Relaxed structures from a DFT study of cod adsorbed on Rh(211)

They can include metastable forms and reference structures, such as a clean host or a free molecule. Learned potentials proposed many of the starting structures, and made any amorphous part.

A slab (C8H12Rh72), relaxed in rev-vdW-DF2 with the first 36 atoms held:
92
Lattice="10.4379 0 0 -2.0876 10.227 0 0 0 25" pbc="T T F"
Rh 9.394 0.852 6
Rh 7.307 2.557 6
Rh 5.219 4.261 6
Rh 3.131 5.966 6
Rh 1.044 7.67 6
Rh -1.044 9.375 6
Rh 3.479 0 6.778
Rh 1.392 1.704 6.778
Rh -0.696 3.409 6.778
Rh 7.654 5.114 6.778
Rh 5.567 6.818 6.778
Rh 3.479 8.523 6.778
Rh 5.915 0.852 7.556
Rh 3.827 2.557 7.556
Rh 1.74 4.261 7.556
Rh -0.348 5.966 7.556
Rh 8.002 7.67 7.556
Rh 5.915 9.375 7.556
Rh 0 0 8.334
Rh 8.35 1.704 8.334
Rh 6.263 3.409 8.334
Rh 4.175 5.114 8.334
Rh 2.088 6.818 8.334
Rh 0 8.523 8.334
Rh 2.436 0.852 9.112
Rh 0.348 2.557 9.112
Rh 8.698 4.261 9.112
Rh 6.611 5.966 9.112
Rh 4.523 7.67 9.112
Rh 2.436 9.375 9.112
Rh 6.959 0 9.89
Rh 4.871 1.704 9.89
Rh 2.783 3.409 9.89
Rh 0.696 5.114 9.89
Rh -1.392 6.818 9.89
Rh 6.959 8.523 9.89
Rh 9.385 0.837 10.652
Rh 7.295 2.539 10.652
Rh 5.204 4.246 10.662
Rh 3.119 5.951 10.655
Rh 1.032 7.656 10.653
Rh -1.053 9.361 10.657
Rh 1.382 1.682 11.402
Rh 9.729 3.382 11.396
Rh 7.64 5.094 11.389
Rh 5.553 6.802 11.389
Rh 3.458 8.504 11.397
Rh 1.372 10.207 11.402
Rh 5.894 0.865 12.201
Rh 3.824 2.558 12.229
Rh 1.757 4.25 12.201
Rh -0.343 5.956 12.178
Rh 8.002 7.67 12.173
Rh 5.908 9.381 12.182
Rh 8.345 1.706 13.033
Rh 6.266 3.42 13.009
Rh 4.182 5.119 13.032
Rh 2.097 6.81 13.028
Rh -0.001 8.508 13.042
Rh 8.344 10.222 13.039
Rh 2.432 0.811 13.692
Rh 0.316 2.548 13.685
Rh 8.683 4.257 13.691
Rh 6.607 5.957 13.692
Rh 4.517 7.653 13.692
Rh 2.431 9.345 13.699
Rh 0.64 5.096 14.402
Rh 9.004 6.777 14.415
Rh 6.925 8.472 14.415
Rh 4.851 10.156 14.402
Rh 4.882 1.708 14.488
Rh 2.712 3.338 14.502
H 5.382 4.658 15.791
H 6.765 2.579 16.032
H 2.337 0.539 16.144
C 5.695 2.607 16.281
H 0.952 2.653 16.34
C 2.046 2.638 16.454
C 5.134 1.354 16.626
C 2.641 3.915 16.591
H 1.918 4.75 16.581
H 5.864 0.528 16.664
C 5.278 4 16.678
C 2.509 1.289 16.949
C 3.917 4.267 17.33
H 6.053 4.361 17.384
C 3.924 1.089 17.503
H 3.887 5.352 17.521
H 1.802 0.993 17.75
H 3.977 0.032 17.81
H 3.884 3.789 18.325
H 4.036 1.673 18.433

A slab (C8H12Rh72), relaxed in rev-vdW-DF2 with the first 36 atoms held:
92
Lattice="10.4379 0 0 -2.0876 10.227 0 0 0 25" pbc="T T F"
Rh 9.394 0.852 6
Rh 7.307 2.557 6
Rh 5.219 4.261 6
Rh 3.131 5.966 6
Rh 1.044 7.67 6
Rh -1.044 9.375 6
Rh 3.479 0 6.778
Rh 1.392 1.704 6.778
Rh -0.696 3.409 6.778
Rh 7.654 5.114 6.778
Rh 5.567 6.818 6.778
Rh 3.479 8.523 6.778
Rh 5.915 0.852 7.556
Rh 3.827 2.557 7.556
Rh 1.74 4.261 7.556
Rh -0.348 5.966 7.556
Rh 8.002 7.67 7.556
Rh 5.915 9.375 7.556
Rh 0 0 8.334
Rh 8.35 1.704 8.334
Rh 6.263 3.409 8.334
Rh 4.175 5.114 8.334
Rh 2.088 6.818 8.334
Rh 0 8.523 8.334
Rh 2.436 0.852 9.112
Rh 0.348 2.557 9.112
Rh 8.698 4.261 9.112
Rh 6.611 5.966 9.112
Rh 4.523 7.67 9.112
Rh 2.436 9.375 9.112
Rh 6.959 0 9.89
Rh 4.871 1.704 9.89
Rh 2.783 3.409 9.89
Rh 0.696 5.114 9.89
Rh -1.392 6.818 9.89
Rh 6.959 8.523 9.89
Rh 9.383 0.833 10.646
Rh 7.292 2.541 10.651
Rh 5.207 4.252 10.652
Rh 3.116 5.951 10.659
Rh 1.032 7.654 10.656
Rh -1.056 9.359 10.654
Rh 1.378 1.677 11.401
Rh 9.726 3.38 11.394
Rh 7.645 5.103 11.386
Rh 5.542 6.801 11.399
Rh 3.46 8.507 11.401
Rh 1.375 10.207 11.393
Rh 5.904 0.876 12.22
Rh 3.834 2.552 12.199
Rh 1.756 4.249 12.207
Rh -0.34 5.964 12.177
Rh 7.998 7.672 12.176
Rh 5.91 9.382 12.186
Rh 8.345 1.693 13.012
Rh 6.266 3.431 12.984
Rh 4.179 5.116 13.036
Rh 2.088 6.812 13.038
Rh 0.001 8.519 13.043
Rh 8.327 10.218 13.034
Rh 2.39 0.83 13.661
Rh 0.318 2.545 13.693
Rh 8.691 4.261 13.685
Rh 6.606 5.959 13.692
Rh 4.519 7.662 13.709
Rh 2.429 9.345 13.685
Rh 0.644 5.074 14.417
Rh 9.01 6.777 14.413
Rh 6.933 8.471 14.419
Rh 2.708 3.384 14.46
Rh 4.798 10.174 14.476
Rh 4.849 1.699 14.569
H 7.242 2.861 15.282
H 2.851 0.392 15.947
C 6.438 2.401 15.886
H 2.546 2.669 16.246
H 5.796 4.393 16.189
C 3.771 0.916 16.274
C 6.835 1.059 16.307
C 3.64 2.341 16.342
H 7.937 0.936 16.39
H 2.522 9.252 16.678
C 5.842 3.468 16.791
C 4.613 0.02 17.156
C 4.441 3.167 17.328
C 6.076 0.408 17.448
H 3.914 4.112 17.53
H 6.55 3.666 17.621
H 4.518 9.723 17.765
H 1.989 10.121 18.119
H 6.117 1.097 18.314
H 4.49 2.623 18.288

A slab (C8H12Rh72), relaxed in rev-vdW-DF2 with the first 36 atoms held:
92
Lattice="10.4379 0 0 -2.0876 10.227 0 0 0 25" pbc="T T F"
Rh 9.394 0.852 6
Rh 7.307 2.557 6
Rh 5.219 4.261 6
Rh 3.131 5.966 6
Rh 1.044 7.67 6
Rh -1.044 9.375 6
Rh 3.479 0 6.778
Rh 1.392 1.704 6.778
Rh -0.696 3.409 6.778
Rh 7.654 5.114 6.778
Rh 5.567 6.818 6.778
Rh 3.479 8.523 6.778
Rh 5.915 0.852 7.556
Rh 3.827 2.557 7.556
Rh 1.74 4.261 7.556
Rh -0.348 5.966 7.556
Rh 8.002 7.67 7.556
Rh 5.915 9.375 7.556
Rh 0 0 8.334
Rh 8.35 1.704 8.334
Rh 6.263 3.409 8.334
Rh 4.175 5.114 8.334
Rh 2.088 6.818 8.334
Rh 0 8.523 8.334
Rh 2.436 0.852 9.112
Rh 0.348 2.557 9.112
Rh 8.698 4.261 9.112
Rh 6.611 5.966 9.112
Rh 4.523 7.67 9.112
Rh 2.436 9.375 9.112
Rh 6.959 0 9.89
Rh 4.871 1.704 9.89
Rh 2.783 3.409 9.89
Rh 0.696 5.114 9.89
Rh -1.392 6.818 9.89
Rh 6.959 8.523 9.89
Rh 9.377 0.839 10.645
Rh 7.293 2.543 10.654
Rh 5.205 4.247 10.653
Rh 3.12 5.948 10.654
Rh 1.033 7.654 10.656
Rh -1.058 9.358 10.652
Rh 1.37 1.685 11.394
Rh 9.716 3.397 11.406
Rh 7.636 5.097 11.397
Rh 5.557 6.794 11.399
Rh 3.467 8.496 11.395
Rh 1.38 10.212 11.39
Rh 5.92 0.853 12.176
Rh 3.826 2.562 12.176
Rh 1.729 4.274 12.19
Rh -0.356 5.977 12.21
Rh 8.026 7.659 12.229
Rh 5.928 9.358 12.186
Rh 0.004 0.003 13.008
Rh 8.35 1.689 13.03
Rh 6.26 3.412 13.043
Rh 4.163 5.113 13.035
Rh 2.089 6.821 13.031
Rh 0.014 8.523 12.992
Rh 2.439 0.848 13.687
Rh 0.347 2.529 13.689
Rh 8.684 4.237 13.669
Rh 6.567 5.951 13.688
Rh 4.514 7.657 13.692
Rh 2.436 9.37 13.69
Rh 4.841 1.66 14.412
Rh 2.758 3.353 14.411
Rh 4.83 10.182 14.411
Rh 0.711 5.038 14.459
Rh 6.887 8.538 14.46
Rh 9.044 6.779 14.66
H -0.483 9.289 15.413
H 8.31 4.359 15.908
C -0.743 8.384 15.986
H 7.735 9.207 16.017
H 0.159 4.559 16.197
C 8.296 8.22 16.226
C 8.616 5.366 16.26
C -0.403 5.564 16.327
H 1.311 8.008 16.266
H 6.598 5.779 16.736
C 0.387 7.913 16.863
C 7.586 5.967 17.189
C 0.257 6.467 17.356
C 7.742 7.476 17.434
H 1.26 6.075 17.582
H 6.759 7.896 17.692
H 0.497 8.61 17.718
H 7.596 5.416 18.151
H -0.316 6.418 18.298
H 8.397 7.668 18.301

A slab (C8H12Rh72), relaxed in rev-vdW-DF2 with the first 36 atoms held:
92
Lattice="10.4379 0 0 -2.0876 10.227 0 0 0 25" pbc="T T F"
Rh 9.394 0.852 6
Rh 7.307 2.557 6
Rh 5.219 4.261 6
Rh 3.131 5.966 6
Rh 1.044 7.67 6
Rh -1.044 9.375 6
Rh 3.479 0 6.778
Rh 1.392 1.704 6.778
Rh -0.696 3.409 6.778
Rh 7.654 5.114 6.778
Rh 5.567 6.818 6.778
Rh 3.479 8.523 6.778
Rh 5.915 0.852 7.556
Rh 3.827 2.557 7.556
Rh 1.74 4.261 7.556
Rh -0.348 5.966 7.556
Rh 8.002 7.67 7.556
Rh 5.915 9.375 7.556
Rh 0 0 8.334
Rh 8.35 1.704 8.334
Rh 6.263 3.409 8.334
Rh 4.175 5.114 8.334
Rh 2.088 6.818 8.334
Rh 0 8.523 8.334
Rh 2.436 0.852 9.112
Rh 0.348 2.557 9.112
Rh 8.698 4.261 9.112
Rh 6.611 5.966 9.112
Rh 4.523 7.67 9.112
Rh 2.436 9.375 9.112
Rh 6.959 0 9.89
Rh 4.871 1.704 9.89
Rh 2.783 3.409 9.89
Rh 0.696 5.114 9.89
Rh -1.392 6.818 9.89
Rh 6.959 8.523 9.89
Rh 9.388 0.834 10.651
Rh 7.298 2.542 10.653
Rh 5.208 4.247 10.66
Rh 3.119 5.95 10.653
Rh 1.032 7.655 10.653
Rh -1.053 9.361 10.656
Rh 1.39 1.672 11.422
Rh 9.732 3.384 11.397
Rh 7.644 5.098 11.392
Rh 5.546 6.797 11.398
Rh 3.459 8.504 11.395
Rh 1.374 10.205 11.409
Rh 5.906 0.864 12.201
Rh 3.841 2.555 12.206
Rh 1.749 4.256 12.173
Rh -0.343 5.962 12.175
Rh 8.001 7.676 12.177
Rh 5.895 9.385 12.196
Rh 10.426 0.001 13.031
Rh 8.357 1.715 13.023
Rh 6.26 3.419 13.005
Rh 4.172 5.109 13.038
Rh 2.09 6.797 13.035
Rh 0.002 8.512 13.035
Rh 2.423 0.838 13.718
Rh 0.333 2.567 13.691
Rh 8.695 4.261 13.694
Rh 6.613 5.96 13.697
Rh 4.518 7.65 13.695
Rh 2.445 9.308 13.682
Rh 0.663 5.088 14.415
Rh 9.012 6.777 14.415
Rh 6.926 8.473 14.413
Rh 4.894 10.175 14.447
Rh 4.832 1.661 14.549
Rh 2.744 3.389 14.486
H 2.323 0.547 15.629
H 6.818 3.121 15.632
C 3.268 1.089 15.987
C 5.958 2.623 16.104
H 7.205 0.89 16.16
C 6.121 1.214 16.29
H 5.06 4.51 16.334
C 2.884 2.452 16.385
H 1.896 9.34 16.36
H 1.8 2.553 16.596
C 3.946 0.071 16.911
C 5.147 3.586 16.935
C 5.368 0.436 17.355
C 3.74 3.18 17.405
H 3.828 9.739 17.591
H 3.215 4.097 17.717
H 5.755 3.861 17.821
H 1.207 10.127 17.792
H 5.349 1.032 18.284
H 3.807 2.55 18.313

A slab (C8H12Rh72), relaxed in rev-vdW-DF2 with the first 36 atoms held:
92
Lattice="10.4379 0 0 -2.0876 10.227 0 0 0 25" pbc="T T F"
Rh 9.394 0.852 6
Rh 7.307 2.557 6
Rh 5.219 4.261 6
Rh 3.131 5.966 6
Rh 1.044 7.67 6
Rh -1.044 9.375 6
Rh 3.479 0 6.778
Rh 1.392 1.704 6.778
Rh -0.696 3.409 6.778
Rh 7.654 5.114 6.778
Rh 5.567 6.818 6.778
Rh 3.479 8.523 6.778
Rh 5.915 0.852 7.556
Rh 3.827 2.557 7.556
Rh 1.74 4.261 7.556
Rh -0.348 5.966 7.556
Rh 8.002 7.67 7.556
Rh 5.915 9.375 7.556
Rh 0 0 8.334
Rh 8.35 1.704 8.334
Rh 6.263 3.409 8.334
Rh 4.175 5.114 8.334
Rh 2.088 6.818 8.334
Rh 0 8.523 8.334
Rh 2.436 0.852 9.112
Rh 0.348 2.557 9.112
Rh 8.698 4.261 9.112
Rh 6.611 5.966 9.112
Rh 4.523 7.67 9.112
Rh 2.436 9.375 9.112
Rh 6.959 0 9.89
Rh 4.871 1.704 9.89
Rh 2.783 3.409 9.89
Rh 0.696 5.114 9.89
Rh -1.392 6.818 9.89
Rh 6.959 8.523 9.89
Rh 9.383 0.838 10.648
Rh 7.298 2.546 10.655
Rh 5.207 4.251 10.657
Rh 3.12 5.956 10.655
Rh 1.038 7.661 10.652
Rh -1.049 9.363 10.655
Rh 1.381 1.676 11.403
Rh 9.727 3.389 11.39
Rh 7.634 5.092 11.396
Rh 5.541 6.805 11.399
Rh 3.442 8.513 11.433
Rh 1.387 10.198 11.433
Rh 5.888 0.843 12.204
Rh 3.837 2.551 12.182
Rh 1.752 4.252 12.187
Rh -0.348 5.964 12.175
Rh 8.001 7.671 12.175
Rh 5.891 9.384 12.181
Rh 10.422 0.004 13.033
Rh 8.351 1.719 13.022
Rh 6.26 3.402 13.039
Rh 4.185 5.114 13.038
Rh 2.086 6.807 13.024
Rh -0.014 8.511 12.996
Rh 2.405 0.858 13.693
Rh 0.329 2.553 13.693
Rh 8.69 4.25 13.692
Rh 6.604 5.957 13.697
Rh 4.531 7.647 13.693
Rh 2.41 9.331 13.978
Rh 2.733 3.396 14.411
Rh 0.652 5.073 14.413
Rh 9.008 6.763 14.416
Rh 6.945 8.469 14.406
Rh 4.916 10.212 14.408
Rh 4.852 1.689 14.499
H 0.674 8.172 15.554
H 1.893 0.332 15.674
C 1.316 9.023 15.839
H 2.89 7.618 15.946
C 2.666 8.685 16.084
H 7.305 0.268 16.274
C 5.644 1.678 16.468
H 6.308 2.554 16.468
C 0.493 10.126 16.456
C 4.249 1.956 16.569
H 4.019 3.028 16.682
C 6.364 0.434 16.918
C 3.566 9.319 17.139
H -0.23 9.628 17.135
C 3.215 1.06 17.231
H 4.37 8.593 17.341
H 2.374 1.705 17.533
H 6.888 0.68 17.866
H 2.98 9.379 18.073
H 3.642 0.671 18.172
